Relaxed crystal structures

MgCAs2 (I-42d), relaxed in HSE06:
{"group": "I-42d", "cell": {"a": 5.784, "c": 8.269}, "sites": [["Mg", "4a", 0, 0, 0], ["C", "4b", 0, 0, 0.5], ["As", "8d", 0.3362, 0.25, 0.125]]}

MgGeP2 (Pmc21), relaxed in HSE06:
{"group": "Pmc2_1", "cell": {"a": 3.843, "b": 7.087, "c": 6.486}, "sites": [["Mg", "2a", 0, 0.3307, 0.028], ["Ge", "2b", 0.5, 0.8486, 0.0265], ["P", "2a", 0, 0.3211, 0.4199], ["P", "2b", 0.5, 0.8525, 0.3861]]}

MgGeP2 (P-4m2), relaxed in HSE06:
{"group": "P-4m2", "cell": {"a": 3.849, "c": 5.926}, "sites": [["Ge", "1a", 0, 0, 0], ["Mg", "1c", 0.5, 0.5, 0.5], ["P", "2g", 0, 0.5, 0.2302]]}

CaGeP2 (I-42d), relaxed in HSE06:
{"group": "I-42d", "cell": {"a": 6.666, "c": 8.321}, "sites": [["Ca", "4a", 0, 0, 0], ["Ge", "4b", 0, 0, 0.5], ["P", "8d", 0.3185, 0.25, 0.125]]}
